Relaxed structures: TiN(001) on ZrSiO4(101) (zircon structure)

The metal film is strained to fit the substrate, and the learned potential PET-MAD placed it. DFT then relaxed the substrate's upper half and the film's two nearest planes, with the rest of the film rigid.

The strained film alone (48 N and 48 Ti atoms), relaxed in r2SCAN+rVV10:
96
Lattice="-7.1605 5.308 0 -7.8695 -10.616 0 0 0 26.9951" pbc="T T F"
N -8.398 -8.852 14.994
N -11.963 -6.21 14.977
N -8.869 -5.762 14.986
N -5.756 -5.324 14.978
N -12.448 -3.107 14.987
N -9.349 -2.665 14.995
N -6.23 -2.229 14.996
N -3.138 -1.789 14.988
N -9.822 0.428 14.978
N -6.715 0.871 14.987
N -3.616 1.315 14.976
N -7.186 3.952 14.993
Ti -10.209 -7.478 15.131
Ti -7.097 -7.13 15.127
Ti -13.705 -4.946 15.118
Ti -10.614 -4.409 15.127
Ti -7.482 -4.02 15.122
Ti -4.381 -3.575 15.129
Ti -11.197 -1.326 15.129
Ti -8.103 -0.872 15.122
Ti -4.966 -0.493 15.127
Ti -1.882 0.057 15.119
Ti -8.473 2.238 15.127
Ti -5.366 2.581 15.13
Ti -8.374 -8.885 17.097
N -10.177 -7.525 17.061
N -7.078 -7.101 17.061
Ti -11.977 -6.192 17.104
Ti -8.851 -5.751 17.101
Ti -5.778 -5.318 17.103
N -13.752 -4.888 17.062
N -10.645 -4.432 17.061
N -7.544 -3.997 17.064
N -4.44 -3.554 17.061
Ti -12.455 -3.127 17.099
Ti -9.319 -2.672 17.096
Ti -6.261 -2.226 17.096
Ti -3.127 -1.772 17.099
N -11.141 -1.343 17.06
N -8.037 -0.899 17.062
N -4.936 -0.465 17.061
N -1.83 -0.008 17.061
Ti -9.804 0.424 17.104
Ti -6.729 0.857 17.101
Ti -3.607 1.298 17.105
N -8.502 2.206 17.061
N -5.403 2.63 17.061
Ti -7.204 3.989 17.098
N -8.384 -8.862 19.153
Ti -10.175 -7.535 19.153
Ti -7.073 -7.093 19.153
N -11.965 -6.208 19.153
N -8.863 -5.766 19.153
N -5.761 -5.323 19.153
Ti -13.755 -4.881 19.153
Ti -10.653 -4.439 19.153
Ti -7.551 -3.996 19.153
Ti -4.45 -3.554 19.153
N -12.443 -3.112 19.153
N -9.341 -2.669 19.153
N -6.24 -2.227 19.153
N -3.138 -1.785 19.153
Ti -11.132 -1.342 19.153
Ti -8.03 -0.9 19.153
Ti -4.928 -0.458 19.153
Ti -1.826 -0.015 19.153
N -9.82 0.427 19.153
N -6.718 0.869 19.153
N -3.617 1.312 19.153
Ti -8.508 2.196 19.153
Ti -5.407 2.639 19.153
N -7.197 3.966 19.153
Ti -8.384 -8.862 21.266
N -10.175 -7.535 21.266
N -7.073 -7.093 21.266
Ti -11.965 -6.208 21.266
Ti -8.863 -5.766 21.266
Ti -5.761 -5.323 21.266
N -13.755 -4.881 21.266
N -10.653 -4.439 21.266
N -7.551 -3.996 21.266
N -4.45 -3.554 21.266
Ti -12.443 -3.112 21.266
Ti -9.341 -2.669 21.266
Ti -6.24 -2.227 21.266
Ti -3.138 -1.785 21.266
N -11.132 -1.342 21.266
N -8.03 -0.9 21.266
N -4.928 -0.458 21.266
N -1.826 -0.015 21.266
Ti -9.82 0.427 21.266
Ti -6.718 0.869 21.266
Ti -3.617 1.312 21.266
N -8.508 2.196 21.266
N -5.407 2.639 21.266
Ti -7.197 3.966 21.266

The substrate's slab alone (64 O, 16 Si and 16 Zr atoms), relaxed in r2SCAN+rVV10:
96
Lattice="-7.1605 5.308 0 -7.8695 -10.616 0 0 0 26.9951" pbc="T T F"
O -11.617 -7.406 5.5
O -6.069 -7.406 5.5
O -10.062 -5.309 5.5
O -4.514 -5.309 5.5
O -7.682 -2.098 5.5
O -2.135 -2.098 5.5
O -6.127 -0.001 5.5
O -0.579 -0.001 5.5
Zr -7.062 -9.158 5.588
Zr -8.674 -3.85 5.588
Zr -3.127 -3.85 5.588
Zr -4.74 1.458 5.588
O -8.685 -7.955 5.89
O -10.297 -2.647 5.89
O -4.75 -2.647 5.89
O -6.363 2.661 5.89
Si -11.316 -6.004 6.243
Si -5.768 -6.004 6.243
Si -7.381 -0.696 6.243
Si -1.833 -0.696 6.243
O -12.656 -5.011 6.271
O -7.108 -5.011 6.271
O -8.721 0.297 6.271
O -3.173 0.297 6.271
Si -8.624 -8 7.475
Si -10.237 -2.692 7.475
Si -4.689 -2.692 7.475
Si -6.302 2.616 7.475
O -7.294 -8.987 7.636
O -8.907 -3.679 7.636
O -3.359 -3.679 7.636
O -4.972 1.629 7.636
O -11.191 -6.097 7.909
O -5.643 -6.097 7.909
O -7.256 -0.789 7.909
O -1.709 -0.789 7.909
O -9.901 -8.579 8.271
O -8.441 -6.611 8.271
O -11.514 -3.271 8.271
O -5.966 -3.271 8.271
O -10.054 -1.303 8.271
O -4.507 -1.303 8.271
O -7.579 2.037 8.271
O -6.119 4.005 8.271
Zr -12.934 -4.805 8.592
Zr -7.386 -4.805 8.592
Zr -8.999 0.503 8.592
Zr -3.452 0.503 8.592
Zr -10.242 -6.801 9.66
Zr -11.855 -1.493 9.66
Zr -6.308 -1.493 9.66
Zr -7.92 3.815 9.66
O -14.704 -5.02 9.989
O -9.156 -5.02 9.989
O -13.243 -3.05 9.989
O -7.695 -3.05 9.989
O -10.769 0.288 9.989
O -5.221 0.288 9.989
O -9.308 2.258 9.989
O -3.76 2.258 9.989
O -11.956 -5.53 10.377
O -6.408 -5.53 10.377
O -8.021 -0.222 10.377
O -2.474 -0.222 10.377
O -8.701 -7.944 10.63
O -10.313 -2.636 10.63
O -4.766 -2.636 10.63
O -6.379 2.672 10.63
Si -7.368 -8.931 10.777
Si -8.981 -3.623 10.777
Si -3.434 -3.623 10.777
Si -5.047 1.685 10.777
O -10.494 -6.615 12.004
O -4.946 -6.615 12.004
O -6.559 -1.307 12.004
O -1.011 -1.307 12.004
Si -11.829 -5.625 12.053
Si -6.281 -5.625 12.053
Si -7.894 -0.317 12.053
Si -2.346 -0.317 12.053
O -7.302 -8.981 12.363
O -8.914 -3.673 12.363
O -3.367 -3.673 12.363
O -4.98 1.635 12.363
Zr -8.923 -7.779 12.671
Zr -10.536 -2.471 12.671
Zr -4.988 -2.471 12.671
Zr -6.601 2.837 12.671
O -13.085 -6.32 12.787
O -7.537 -6.32 12.787
O -11.529 -4.222 12.787
O -5.981 -4.222 12.787
O -9.15 -1.012 12.787
O -3.602 -1.012 12.787
O -7.594 1.086 12.787
O -2.047 1.086 12.787

The strained film alone (48 N and 48 Ti atoms), relaxed in r2SCAN+rVV10:
96
Lattice="-7.1605 5.308 0 -7.8695 -10.616 0 0 0 26.9951" pbc="T T F"
N -9.425 -8.026 15.058
N -6.323 -7.584 15.058
N -13.005 -5.372 15.058
N -9.904 -4.93 15.058
N -6.802 -4.487 15.058
N -3.7 -4.045 15.058
N -10.382 -1.833 15.058
N -7.28 -1.391 15.058
N -4.179 -0.949 15.058
N -1.077 -0.506 15.058
N -7.759 1.705 15.058
N -4.657 2.148 15.058
Ti -7.635 -9.354 15.197
Ti -11.216 -6.7 15.197
Ti -8.114 -6.258 15.197
Ti -5.012 -5.815 15.197
Ti -11.694 -3.604 15.197
Ti -8.592 -3.161 15.197
Ti -5.491 -2.719 15.197
Ti -2.389 -2.277 15.197
Ti -9.071 -0.065 15.197
Ti -5.969 0.377 15.197
Ti -2.868 0.82 15.197
Ti -6.448 3.474 15.197
N -7.635 -9.354 17.134
N -11.216 -6.7 17.134
N -8.114 -6.257 17.134
N -5.012 -5.815 17.134
N -11.694 -3.603 17.134
N -8.592 -3.161 17.134
N -5.491 -2.719 17.134
N -2.389 -2.276 17.134
N -9.071 -0.065 17.134
N -5.969 0.378 17.134
N -2.868 0.82 17.134
N -6.448 3.474 17.134
Ti -9.426 -8.027 17.17
Ti -6.324 -7.584 17.17
Ti -13.006 -5.373 17.17
Ti -9.904 -4.93 17.17
Ti -6.802 -4.488 17.17
Ti -3.701 -4.046 17.17
Ti -10.383 -1.834 17.17
Ti -7.281 -1.392 17.17
Ti -4.179 -0.949 17.17
Ti -1.078 -0.507 17.17
Ti -7.759 1.705 17.17
Ti -4.658 2.147 17.17
Ti -7.636 -9.354 19.224
N -9.426 -8.027 19.224
N -6.324 -7.585 19.224
Ti -11.216 -6.7 19.224
Ti -8.114 -6.258 19.224
Ti -5.013 -5.815 19.224
N -13.006 -5.373 19.224
N -9.905 -4.931 19.224
N -6.803 -4.488 19.224
N -3.701 -4.046 19.224
Ti -11.695 -3.604 19.224
Ti -8.593 -3.161 19.224
Ti -5.491 -2.719 19.224
Ti -2.39 -2.277 19.224
N -10.383 -1.834 19.224
N -7.281 -1.392 19.224
N -4.18 -0.95 19.224
N -1.078 -0.507 19.224
Ti -9.072 -0.065 19.224
Ti -5.97 0.377 19.224
Ti -2.868 0.82 19.224
N -7.76 1.704 19.224
N -4.658 2.147 19.224
Ti -6.448 3.474 19.224
N -7.636 -9.354 21.337
Ti -9.426 -8.027 21.337
Ti -6.324 -7.585 21.337
N -11.216 -6.7 21.337
N -8.114 -6.258 21.337
N -5.013 -5.815 21.337
Ti -13.006 -5.373 21.337
Ti -9.905 -4.931 21.337
Ti -6.803 -4.488 21.337
Ti -3.701 -4.046 21.337
N -11.695 -3.604 21.337
N -8.593 -3.161 21.337
N -5.491 -2.719 21.337
N -2.39 -2.277 21.337
Ti -10.383 -1.834 21.337
Ti -7.281 -1.392 21.337
Ti -4.18 -0.95 21.337
Ti -1.078 -0.507 21.337
N -9.072 -0.065 21.337
N -5.97 0.377 21.337
N -2.868 0.82 21.337
Ti -7.76 1.704 21.337
Ti -4.658 2.147 21.337
N -6.448 3.474 21.337
